Relaxed crystal structures

LaCuO2 (R-3m), relaxed in r2SCANh:
{"group": "R-3m", "cell": {"a": 3.844, "c": 16.918}, "sites": [["La", "3a", 0, 0, 0], ["Cu", "3b", 0, 0, 0.5], ["O", "6c", 0, 0, 0.3939]]}

La6Cu7GaO14 (R-3), relaxed in r2SCANh:
{"group": "R-3", "cell": {"a": 9.826, "c": 16.911}, "sites": [["Ga", "3a", 0, 0, 0], ["La", "18f", 0.1408, 0.418, 0.0022], ["Cu", "3b", 0, 0, 0.5], ["Cu", "18f", 0.1685, 0.2105, 0.1659], ["O", "6c", 0, 0, 0.3946], ["O", "18f", 0.1601, 0.1972, 0.0597], ["O", "18f", 0.6146, 0.5189, 0.0615]]}

La6Cu7GaO14 (R-3), relaxed in PBEsol:
{"group": "R-3", "cell": {"a": 9.795, "c": 16.775}, "sites": [["Ga", "3a", 0, 0, 0], ["La", "18f", 0.1409, 0.4188, 0.0021], ["Cu", "3b", 0, 0, 0.5], ["Cu", "18f", 0.168, 0.209, 0.1665], ["O", "6c", 0, 0, 0.3941], ["O", "18f", 0.1616, 0.199, 0.0597], ["O", "18f", 0.6149, 0.5189, 0.0607]]}

La7Cu8RhO16 (C2/m), relaxed in r2SCANh:
{"group": "C2/m", "cell": {"a": 12.954, "b": 14.982, "c": 7.079, "beta": 127.26}, "sites": [["Rh", "2a", 0, 0, 0], ["La", "2b", 0, 0.5, 0], ["La", "4g", 0, 0.2474, 0], ["La", "8j", 0.2407, 0.1221, -0.0028], ["Cu", "2c", 0, 0, 0.5], ["Cu", "2d", 0, 0.5, 0.5], ["Cu", "4h", 0, 0.2521, 0.5], ["Cu", "8j", 0.2376, 0.1125, 0.4956], ["O", "4i", 0.9172, 0, 0.1836], ["O", "8j", 0.1287, 0.1086, 0.1771], ["O", "4i", 0.3906, 0, 0.1818], ["O", "8j", 0.8924, 0.2528, 0.1819], ["O", "8j", 0.1489, 0.3742, 0.1872]]}

La6Cu7ScO14 (R-3), relaxed in r2SCANh:
{"group": "R-3", "cell": {"a": 9.919, "c": 16.933}, "sites": [["Sc", "3a", 0, 0, 0], ["La", "18f", 0.1415, 0.4208, 0.0015], ["Cu", "3b", 0, 0, 0.5], ["Cu", "18f", 0.1765, 0.2202, 0.1662], ["O", "6c", 0, 0, 0.3945], ["O", "18f", 0.1694, 0.2096, 0.0601], ["O", "18f", 0.6162, 0.5209, 0.0611]]}

La7Cu8RhO16 (P2/m), relaxed in r2SCANh:
{"group": "P2/m", "cell": {"a": 6.49, "b": 14.93, "c": 6.062, "beta": 111.42}, "sites": [["Rh", "1a", 0, 0, 0], ["La", "2j", 0.5, 0.116, 0], ["La", "2i", 0, 0.2363, 0], ["La", "2j", 0.5, 0.3713, 0], ["La", "1b", 0, 0.5, 0], ["Cu", "1g", 0.5, 0, 0.5], ["Cu", "2k", 0, 0.0958, 0.5], ["Cu", "2l", 0.5, 0.2415, 0.5], ["Cu", "2k", 0, 0.3689, 0.5], ["Cu", "1h", 0.5, 0.5, 0.5], ["O", "2m", 0.3491, 0, 0.1839], ["O", "4o", 0.9082, 0.1036, 0.1813], ["O", "4o", 0.3987, 0.2422, 0.1821], ["O", "4o", 0.8993, 0.3686, 0.1824], ["O", "2n", 0.3972, 0.5, 0.1828]]}

La7Cu8RhO16 (P-1), relaxed in r2SCANh:
{"group": "P-1", "cell": {"a": 6.491, "b": 29.727, "c": 6.055, "alpha": 71.82, "beta": 79.88, "gamma": 89.93}, "sites": [["Rh", "2i", 0.2501, 0.0871, 0.0025], ["La", "2i", 0.7522, 0.0294, -0.0341], ["La", "2i", 0.7533, 0.1423, 0.0246], ["La", "2i", 0.2569, 0.2061, -0.0101], ["La", "2i", 0.7514, 0.2717, 0.0106], ["La", "2i", 0.2507, 0.3362, 0.0079], ["La", "2i", 0.7514, 0.4024, -0.0001], ["La", "2i", 0.2504, 0.4672, 0.0005], ["Cu", "1b", 0, 0, 0.5], ["Cu", "1g", 0, 0.5, 0.5], ["Cu", "2i", 0.4444, 0.0618, 0.4985], ["Cu", "2i", 0.0588, 0.1122, 0.5016], ["Cu", "2i", 0.4892, 0.1695, 0.5081], ["Cu", "2i", 0.001, 0.2381, 0.5052], ["Cu", "2i", 0.5039, 0.3051, 0.505], ["Cu", "2i", 0.001, 0.3693, 0.5042], ["Cu", "2i", 0.4998, 0.4344, 0.5015], ["O", "2i", 0.052, 0.0255, 0.1819], ["O", "2i", 0.5044, 0.0724, 0.1834], ["O", "2i", 0.0789, 0.1285, 0.1856], ["O", "2i", 0.5541, 0.1954, 0.1904], ["O", "2i", 0.061, 0.2584, 0.1876], ["O", "2i", 0.5579, 0.3259, 0.1881], ["O", "2i", 0.0558, 0.3905, 0.1868], ["O", "2i", 0.5562, 0.4558, 0.1841], ["O", "2i", 0.5807, 0.9538, 0.1838], ["O", "2i", 0.0008, 0.9003, 0.1824], ["O", "2i", 0.5574, 0.8511, 0.1742], ["O", "2i", 0.0604, 0.7819, 0.1763], ["O", "2i", 0.5511, 0.7165, 0.1785], ["O", "2i", 0.0534, 0.6519, 0.1782], ["O", "2i", 0.5563, 0.5868, 0.1811], ["O", "2i", 0.0554, 0.5209, 0.1829]]}

La7Cu8GaO16 (P-1), relaxed in r2SCANh:
{"group": "P-1", "cell": {"a": 6.468, "b": 29.798, "c": 6.04, "alpha": 72.03, "beta": 79.78, "gamma": 90.01}, "sites": [["Ga", "2i", 0.2503, 0.0874, 0.005], ["La", "2i", 0.7512, 0.0292, -0.018], ["La", "2i", 0.7518, 0.1427, 0.0179], ["La", "2i", 0.2537, 0.2057, 0.0007], ["La", "2i", 0.7495, 0.2715, 0.0156], ["La", "2i", 0.2499, 0.3363, 0.0085], ["La", "2i", 0.7505, 0.4023, 0.0024], ["La", "2i", 0.25, 0.4672, 0.0018], ["Cu", "1b", 0, 0, 0.5], ["Cu", "1g", 0, 0.5, 0.5], ["Cu", "2i", 0.4482, 0.0619, 0.5039], ["Cu", "2i", 0.0523, 0.1116, 0.5021], ["Cu", "2i", 0.4881, 0.1702, 0.5117], ["Cu", "2i", 0.0004, 0.2385, 0.51], ["Cu", "2i", 0.5016, 0.3046, 0.5089], ["Cu", "2i", -0.0002, 0.3692, 0.5063], ["Cu", "2i", 0.4998, 0.4346, 0.5026], ["O", "2i", 0.0672, 0.0258, 0.1813], ["O", "2i", 0.4962, 0.0734, 0.1867], ["O", "2i", 0.08, 0.1264, 0.1836], ["O", "2i", 0.5557, 0.195, 0.1934], ["O", "2i", 0.0592, 0.259, 0.1923], ["O", "2i", 0.5558, 0.3261, 0.1916], ["O", "2i", 0.0554, 0.3906, 0.1886], ["O", "2i", 0.5562, 0.4562, 0.1849], ["O", "2i", 0.5825, 0.952, 0.1769], ["O", "2i", 0.9947, 0.9014, 0.1802], ["O", "2i", 0.5685, 0.8516, 0.1698], ["O", "2i", 0.0605, 0.7819, 0.1714], ["O", "2i", 0.5531, 0.7173, 0.174], ["O", "2i", 0.0554, 0.6522, 0.1759], ["O", "2i", 0.5566, 0.587, 0.1797], ["O", "2i", 0.0555, 0.5212, 0.1825]]}

La7Cu8GaO16 (C2/m), relaxed in r2SCANh:
{"group": "C2/m", "cell": {"a": 12.948, "b": 14.92, "c": 7.082, "beta": 127.34}, "sites": [["Ga", "2a", 0, 0, 0], ["La", "2b", 0, 0.5, 0], ["La", "4g", 0, 0.2463, 0], ["La", "8j", 0.2399, 0.1218, -0.0053], ["Cu", "2c", 0, 0, 0.5], ["Cu", "2d", 0, 0.5, 0.5], ["Cu", "4h", 0, 0.2526, 0.5], ["Cu", "8j", 0.2381, 0.1123, 0.4943], ["O", "4i", 0.9204, 0, 0.1846], ["O", "8j", 0.1268, 0.104, 0.1755], ["O", "4i", 0.3907, 0, 0.1815], ["O", "8j", 0.8927, 0.2529, 0.1818], ["O", "8j", 0.149, 0.3735, 0.1883]]}

La7Cu8RhO16 (P-1), relaxed in r2SCAN:
{"group": "P-1", "cell": {"a": 6.503, "b": 29.72, "c": 6.06, "alpha": 71.66, "beta": 79.89, "gamma": 89.89}, "sites": [["Rh", "2i", 0.25, 0.0868, 0.0007], ["La", "2i", 0.7531, 0.0297, -0.0457], ["La", "2i", 0.7535, 0.1413, 0.0291], ["La", "2i", 0.259, 0.2061, -0.0191], ["La", "2i", 0.7524, 0.2713, 0.0078], ["La", "2i", 0.2507, 0.3357, 0.0086], ["La", "2i", 0.7519, 0.4023, -0.0024], ["La", "2i", 0.2507, 0.4672, -0.0006], ["Cu", "1b", 0, 0, 0.5], ["Cu", "1g", 0, 0.5, 0.5], ["Cu", "2i", 0.4402, 0.0614, 0.4964], ["Cu", "2i", 0.0645, 0.1121, 0.4992], ["Cu", "2i", 0.4885, 0.1684, 0.5047], ["Cu", "2i", 0.0011, 0.2371, 0.5023], ["Cu", "2i", 0.5054, 0.3051, 0.5025], ["Cu", "2i", 0.0016, 0.3691, 0.5031], ["Cu", "2i", 0.4996, 0.4341, 0.5007], ["O", "2i", 0.0456, 0.0258, 0.1822], ["O", "2i", 0.5044, 0.0712, 0.1824], ["O", "2i", 0.0818, 0.1285, 0.1839], ["O", "2i", 0.5528, 0.195, 0.1871], ["O", "2i", 0.0622, 0.2575, 0.1844], ["O", "2i", 0.5595, 0.3256, 0.1857], ["O", "2i", 0.0558, 0.3903, 0.1856], ["O", "2i", 0.5563, 0.4555, 0.1832], ["O", "2i", 0.5837, 0.9545, 0.1863], ["O", "2i", 0.0003, 0.9, 0.1858], ["O", "2i", 0.5531, 0.8519, 0.1779], ["O", "2i", 0.0614, 0.7826, 0.1791], ["O", "2i", 0.5502, 0.7163, 0.181], ["O", "2i", 0.0522, 0.6521, 0.1793], ["O", "2i", 0.5566, 0.587, 0.1818], ["O", "2i", 0.0555, 0.5207, 0.183]]}

La7Cu8GaO16 (P-1), relaxed in r2SCANh:
{"group": "P-1", "cell": {"a": 6.635, "b": 29.757, "c": 5.999, "alpha": 73.17, "beta": 78.82, "gamma": 91.47}, "sites": [["Ga", "2i", 0.6807, 0.0327, -0.0588], ["La", "2i", 0.2033, 0.0794, -0.0338], ["La", "2i", 0.7085, 0.1439, 0.0053], ["La", "2i", 0.2165, 0.2078, 0.0052], ["La", "2i", 0.7258, 0.2737, -0.0043], ["La", "2i", 0.2321, 0.3379, -0.0001], ["La", "2i", 0.7391, 0.4028, 0.0008], ["La", "2i", 0.2465, 0.4676, -0.0007], ["Cu", "1b", 0, 0, 0.5], ["Cu", "1g", 0, 0.5, 0.5], ["Cu", "2i", 0.4879, 0.0452, 0.4749], ["Cu", "2i", 0.9491, 0.1074, 0.4914], ["Cu", "2i", 0.4673, 0.1773, 0.5003], ["Cu", "2i", -0.0284, 0.2409, 0.5005], ["Cu", "2i", 0.4775, 0.3052, 0.4996], ["Cu", "2i", -0.0136, 0.3706, 0.4993], ["Cu", "2i", 0.4927, 0.4352, 0.5002], ["O", "2i", 0.1295, 0.0031, 0.1991], ["O", "2i", 0.5325, 0.0667, 0.1507], ["O", "2i", 0.0179, 0.1307, 0.1726], ["O", "2i", 0.5191, 0.1984, 0.1823], ["O", "2i", 0.0239, 0.2625, 0.1818], ["O", "2i", 0.5331, 0.3271, 0.1806], ["O", "2i", 0.0404, 0.3921, 0.1806], ["O", "2i", 0.5468, 0.4568, 0.1814], ["O", "2i", 0.5543, 0.9704, 0.1981], ["O", "2i", 0.1218, 0.912, 0.1854], ["O", "2i", 0.587, 0.8445, 0.1816], ["O", "2i", 0.0806, 0.7809, 0.1808], ["O", "2i", 0.5776, 0.7164, 0.1814], ["O", "2i", 0.068, 0.6509, 0.182], ["O", "2i", 0.5612, 0.5865, 0.1811], ["O", "2i", 0.0547, 0.5216, 0.1811]]}
